Relaxed structures: I41/amd Sn(110) on Pm-3m NiAl(111)

9 cells of Sn(110) on 8 of NiAl(111), with [1-10] along [10-1]; the film is strained by −2.1% and −2.4% in the plane and +1.9% along its normal. The learned potential PET-MAD placed the film on the substrate, for up to three pairs of terminations. DFT then relaxed up to 6 Å on each side of the interface, with the rest of the substrate held and the rest of the film rigid, and the same atoms of each slab alone.

The interface (Al56Ni56Sn54), relaxed in r2SCAN+rVV10:
166
Lattice="-8.0815 0 0 4.0408 -13.9976 0 0 0 36" pbc="T T F"
Al -2.024 -12.832 6.575
Al 2.016 -12.832 6.575
Al -4.045 -9.333 6.575
Al -0.004 -9.333 6.575
Al -6.065 -5.834 6.575
Al -2.024 -5.834 6.575
Al -4.045 -2.334 6.575
Al -0.004 -2.334 6.575
Ni -2.022 -10.499 7.384
Ni 2.018 -10.499 7.384
Ni -4.043 -7 7.384
Ni -0.002 -7 7.384
Ni -6.063 -3.5 7.384
Ni -2.022 -3.5 7.384
Ni -4.043 -0.001 7.384
Ni -0.002 -0.001 7.384
Al -4.044 -11.666 8.076
Al -0.004 -11.666 8.076
Al -2.024 -8.167 8.076
Al 2.017 -8.167 8.076
Al -4.044 -4.668 8.076
Al -0.004 -4.668 8.076
Al -6.065 -1.168 8.076
Al -2.024 -1.168 8.076
Ni -2.024 -12.833 9.01
Ni 2.016 -12.833 9.01
Ni -4.045 -9.334 9.01
Ni -0.004 -9.334 9.01
Ni -6.065 -5.835 9.01
Ni -2.024 -5.835 9.01
Ni -4.045 -2.335 9.01
Ni -0.004 -2.335 9.01
Al -2.022 -10.5 9.806
Al 2.019 -10.5 9.806
Al -4.042 -7 9.806
Al -0.002 -7 9.806
Al -6.063 -3.501 9.806
Al -2.022 -3.501 9.806
Al -4.042 -0.001 9.806
Al -0.002 -0.001 9.806
Ni -4.043 -11.666 10.619
Ni -0.002 -11.666 10.619
Ni -2.022 -8.167 10.619
Ni 2.018 -8.167 10.619
Ni -4.043 -4.667 10.619
Ni -0.002 -4.667 10.619
Ni -6.063 -1.168 10.619
Ni -2.022 -1.168 10.619
Al -2.023 -12.833 11.456
Al 2.018 -12.833 11.456
Al -4.043 -9.333 11.456
Al -0.002 -9.333 11.456
Al -6.063 -5.834 11.456
Al -2.023 -5.834 11.456
Al -4.043 -2.334 11.456
Al -0.002 -2.334 11.456
Ni -0.006 -13.994 12.274
Ni 4.039 -13.992 12.292
Ni -2.027 -10.494 12.286
Ni 2.016 -10.509 12.28
Ni -4.046 -7.003 12.275
Ni -0.005 -6.991 12.276
Ni -6.066 -3.499 12.274
Ni -2.021 -3.498 12.296
Al -4.041 -11.669 13.109
Al -0.009 -11.668 13.104
Al -2.022 -8.163 13.103
Al 2.011 -8.176 13.085
Al -4.038 -4.674 13.1
Al -0.006 -4.665 13.111
Al -6.068 -1.17 13.098
Al -2.018 -1.171 13.097
Ni -2.025 -12.836 13.936
Ni 2.024 -12.838 13.912
Ni -4.047 -9.336 13.918
Ni -0.01 -9.341 13.925
Ni -6.059 -5.855 13.896
Ni -2.02 -5.821 13.937
Ni -4.027 -2.351 13.914
Ni -0.008 -2.333 13.946
Al -2.029 -10.505 14.747
Al 2.01 -10.517 14.721
Al -4.033 -7.009 14.723
Al -0.011 -7.005 14.722
Al -6.065 -3.514 14.694
Al -4.044 -0.008 14.708
Al -2.014 -3.51 14.786
Al -0.002 0 14.771
Ni -4.05 -11.668 15.613
Ni -0.019 -11.681 15.602
Ni -2.017 -8.172 15.599
Ni 2.013 -8.188 15.552
Ni -4.045 -4.69 15.602
Ni 0 -4.67 15.628
Ni -6.068 -1.179 15.575
Ni -2.018 -1.165 15.564
Al -2.055 -12.822 16.45
Al 2.022 -12.821 16.418
Al -4.042 -9.318 16.391
Al -0.011 -9.341 16.43
Al -6.061 -5.877 16.355
Al -2.021 -5.831 16.441
Al -4.022 -2.374 16.372
Al -0.017 -2.337 16.451
Ni -6.058 -3.532 17.041
Ni -0.042 -13.974 17.066
Ni -2.007 -10.473 17.148
Ni 1.993 -10.488 17.09
Ni -4.044 -7.018 17.119
Ni -0.001 -7.017 17.107
Ni -0.012 -0.006 17.224
Ni -2.018 -3.532 17.278
Sn -2.192 -1.117 18.246
Sn 2.002 -8.169 18.282
Sn -5.91 -1.315 18.277
Sn 0.009 -11.694 18.396
Sn -4.061 -11.397 18.365
Sn -2.018 -8.113 18.376
Sn -4.215 -4.778 18.38
Sn 0.193 -4.784 18.379
Sn -3.931 -13.88 19.856
Sn -2.011 -3.772 20.047
Sn -6.054 -5.112 20.899
Sn -1.552 -12.66 21.039
Sn 2.074 -11.394 20.965
Sn -1.896 -9.699 21.109
Sn 2.147 -8.293 21.196
Sn -1.879 -6.54 21.16
Sn -5.775 -2.093 21.213
Sn -2.164 -1.065 21.285
Sn -3.998 -12.478 23.099
Sn -0.013 -7.826 23.069
Sn -4.069 -6.265 23.051
Sn -0.052 -13.988 23.202
Sn 0.074 -10.874 23.209
Sn -3.987 -9.423 23.15
Sn 0.04 -4.687 23.156
Sn 0.083 -1.646 23.157
Sn -3.951 -3.276 23.273
Sn 2.001 -13.049 25.242
Sn -2.04 -11.494 25.242
Sn 2.001 -9.939 25.242
Sn -2.04 -8.383 25.242
Sn -6.081 -6.828 25.242
Sn -2.04 -5.273 25.242
Sn -6.081 -3.718 25.242
Sn -2.04 -2.162 25.242
Sn -6.081 -0.607 25.242
Sn -4.059 -13.839 27.405
Sn -0.018 -12.283 27.405
Sn -4.059 -10.728 27.405
Sn -0.018 -9.173 27.405
Sn -4.059 -7.617 27.405
Sn -0.018 -6.062 27.405
Sn -4.059 -4.507 27.405
Sn -0.018 -2.952 27.405
Sn -4.059 -1.396 27.405
Sn -2.04 -13.057 29.444
Sn 2.001 -11.502 29.444
Sn -2.04 -9.946 29.444
Sn 2.001 -8.391 29.444
Sn -2.04 -6.836 29.444
Sn -6.08 -5.28 29.444
Sn -2.04 -3.725 29.444
Sn -6.08 -2.17 29.444
Sn -2.04 -0.614 29.444

The strained slab of I41/amd Sn(110) alone (Sn54), relaxed in r2SCAN+rVV10:
54
Lattice="-8.0815 0 0 4.0408 -13.9976 0 0 0 24" pbc="T T F"
Sn 0.326 -12.876 6.74
Sn -3.713 -11.324 6.743
Sn 0.325 -9.766 6.741
Sn -3.713 -8.213 6.742
Sn 0.326 -6.657 6.741
Sn -3.713 -5.101 6.741
Sn 0.326 -3.547 6.741
Sn -3.715 -1.99 6.741
Sn -7.753 -0.437 6.742
Sn -1.86 -12.96 8.726
Sn 2.179 -11.406 8.724
Sn -1.861 -9.85 8.727
Sn 2.18 -8.295 8.725
Sn -1.861 -6.74 8.726
Sn -5.902 -5.184 8.724
Sn -1.861 -3.629 8.725
Sn -5.902 -2.074 8.725
Sn -1.861 -0.519 8.724
Sn -3.927 -12.708 10.972
Sn 0.115 -11.153 10.973
Sn -3.927 -9.598 10.973
Sn 0.114 -8.043 10.973
Sn -3.927 -6.487 10.973
Sn 0.114 -4.931 10.972
Sn -3.927 -3.377 10.972
Sn 0.114 -1.821 10.973
Sn -3.926 -0.266 10.972
Sn 2.008 -13.028 13.021
Sn -2.032 -11.473 13.021
Sn 2.008 -9.918 13.021
Sn -2.032 -8.362 13.021
Sn -6.073 -6.807 13.021
Sn -2.032 -5.252 13.021
Sn -6.073 -3.696 13.021
Sn -2.032 -2.141 13.021
Sn -6.073 -0.586 13.021
Sn -4.051 -13.817 15.184
Sn -0.01 -12.262 15.184
Sn -4.051 -10.707 15.184
Sn -0.01 -9.151 15.184
Sn -4.051 -7.596 15.184
Sn -0.01 -6.041 15.184
Sn -4.051 -4.486 15.184
Sn -0.01 -2.93 15.184
Sn -4.051 -1.375 15.184
Sn -2.032 -13.035 17.224
Sn 2.009 -11.48 17.224
Sn -2.032 -9.925 17.224
Sn 2.009 -8.37 17.224
Sn -2.032 -6.814 17.224
Sn -6.073 -5.259 17.224
Sn -2.032 -3.704 17.224
Sn -6.073 -2.148 17.224
Sn -2.032 -0.593 17.224

The interface (Al56Ni56Sn54), relaxed in r2SCAN+rVV10:
166
Lattice="-8.0815 0 0 4.0408 -13.9976 0 0 0 38.4" pbc="T T F"
Ni -4.04 -11.666 7.688
Ni 0.001 -11.666 7.688
Ni -2.019 -8.166 7.688
Ni 2.022 -8.166 7.688
Ni -4.04 -4.667 7.688
Ni 0.001 -4.667 7.688
Ni -6.06 -1.168 7.688
Ni -2.019 -1.168 7.688
Al -2.02 -12.831 8.201
Al 2.02 -12.831 8.201
Al -4.041 -9.332 8.201
Al 0 -9.332 8.201
Al -6.061 -5.833 8.201
Al -2.02 -5.833 8.201
Al -4.041 -2.333 8.201
Al 0 -2.333 8.201
Ni -2.02 -10.498 9.036
Ni 2.021 -10.498 9.036
Ni -4.04 -6.999 9.036
Ni 0.001 -6.999 9.036
Ni -6.06 -3.5 9.036
Ni -2.02 -3.5 9.036
Ni -4.04 0 9.036
Ni 0.001 0 9.036
Al -4.042 -11.665 9.944
Al -0.001 -11.665 9.944
Al -2.022 -8.166 9.944
Al 2.019 -8.166 9.944
Al -4.042 -4.667 9.944
Al -0.001 -4.667 9.944
Al -6.062 -1.167 9.944
Al -2.022 -1.167 9.944
Ni -2.022 -12.833 10.737
Ni 2.018 -12.833 10.737
Ni -4.043 -9.333 10.737
Ni -0.002 -9.333 10.737
Ni -6.063 -5.834 10.737
Ni -2.022 -5.834 10.737
Ni -4.043 -2.334 10.737
Ni -0.002 -2.334 10.737
Al -2.021 -10.499 11.53
Al 2.02 -10.499 11.53
Al -4.042 -6.999 11.53
Al -0.001 -6.999 11.53
Al -6.062 -3.5 11.53
Al -2.021 -3.5 11.53
Al -4.042 -0.001 11.53
Al -0.001 -0.001 11.53
Ni -4.039 -11.664 12.381
Ni 0.001 -11.664 12.381
Ni -2.019 -8.165 12.381
Ni 2.022 -8.165 12.381
Ni -4.039 -4.666 12.381
Ni 0.001 -4.666 12.381
Ni -6.06 -1.166 12.381
Ni -2.019 -1.166 12.381
Al -2.02 -12.835 13.199
Al 2.021 -12.834 13.207
Al -4.041 -9.332 13.201
Al 0.001 -9.333 13.2
Al -6.061 -5.831 13.204
Al -2.021 -5.833 13.201
Al -4.041 -2.331 13.203
Al -0.002 -2.331 13.203
Ni -2.017 -10.501 14.023
Ni 2.018 -10.496 14.037
Ni -4.043 -7.005 14.036
Ni 0.003 -7.006 14.03
Ni -6.06 -3.497 14.037
Ni -2.024 -3.5 14.031
Ni -4.04 0.001 14.053
Ni -0.001 -0.007 14.061
Al -4.041 -11.663 14.829
Al 0.003 -11.664 14.836
Al -2.021 -8.164 14.832
Al 2.02 -8.164 14.838
Al -4.042 -4.665 14.825
Al -0.003 -4.668 14.819
Al -6.06 -1.168 14.847
Al -2.021 -1.168 14.854
Ni -2.014 -12.834 15.684
Ni 2.027 -12.826 15.724
Ni -4.036 -9.325 15.703
Ni -0.003 -9.328 15.7
Ni -6.064 -5.826 15.722
Ni -2.022 -5.832 15.701
Ni -4.038 -2.332 15.711
Ni -0.001 -2.338 15.701
Al -2.021 -10.498 16.514
Al 2.017 -10.484 16.532
Al -4.048 -6.989 16.515
Al -0.008 -6.994 16.51
Al -6.064 -3.498 16.513
Al -2.02 -3.507 16.523
Al -4.029 -0.004 16.543
Al -0.004 -0.011 16.555
Ni -4.044 -11.658 17.234
Ni -4.05 -4.659 17.24
Ni 0.01 -4.67 17.225
Ni 0.012 -11.664 17.262
Ni -2.037 -8.163 17.268
Ni 2.014 -8.139 17.28
Ni -6.056 -1.181 17.301
Ni -2.025 -1.182 17.3
Al -1.986 -12.897 18.089
Al 2.045 -12.832 18.136
Al -4.104 -9.28 18.113
Al 0.014 -9.273 18.108
Al -2.007 -5.885 18.123
Al -4.081 -2.336 18.137
Al 0.035 -2.339 18.13
Al -6.043 -5.78 18.157
Sn -3.523 -11.399 19.769
Sn -0.34 -11.377 19.841
Sn -3.907 -4.742 19.798
Sn -0.086 -4.696 19.778
Sn -2.071 -8.301 19.898
Sn 1.858 -7.985 19.883
Sn -2.028 -1.879 19.957
Sn -6.095 -1.137 19.955
Sn 2.09 -13.001 20.837
Sn -4.321 -8.643 22.056
Sn -0.185 -7.26 22.082
Sn -4.3 -2.571 22.183
Sn -0.368 -13.55 22.289
Sn -0.025 -0.973 22.297
Sn -4.072 -11.618 22.628
Sn -0.077 -10.25 22.592
Sn -4.136 -5.704 22.576
Sn -0.055 -3.997 22.588
Sn 1.821 -8.296 24.428
Sn -2.348 -3.602 24.353
Sn -2.247 -0.526 24.416
Sn -2.22 -13.043 24.527
Sn 1.767 -11.452 24.533
Sn -2.249 -9.753 24.495
Sn -2.136 -6.775 24.456
Sn -6.293 -5.254 24.482
Sn -6.212 -2.115 24.51
Sn 3.773 -13.539 26.553
Sn -0.267 -11.983 26.553
Sn -4.308 -10.428 26.553
Sn -0.267 -8.873 26.553
Sn -4.308 -7.317 26.553
Sn -0.267 -5.762 26.553
Sn -4.308 -4.207 26.553
Sn -0.267 -2.652 26.553
Sn -4.308 -1.096 26.553
Sn 1.755 -12.773 28.717
Sn -2.286 -11.217 28.717
Sn 1.755 -9.662 28.717
Sn -2.286 -8.107 28.717
Sn 1.755 -6.551 28.717
Sn -2.286 -4.996 28.717
Sn -6.327 -3.441 28.717
Sn -2.286 -1.886 28.717
Sn -6.327 -0.33 28.717
Sn -0.267 -13.546 30.756
Sn -4.308 -11.991 30.756
Sn -0.267 -10.435 30.756
Sn -4.308 -8.88 30.756
Sn -0.267 -7.325 30.756
Sn -4.308 -5.77 30.756
Sn -0.267 -4.214 30.756
Sn -4.308 -2.659 30.756
Sn -0.267 -1.104 30.756
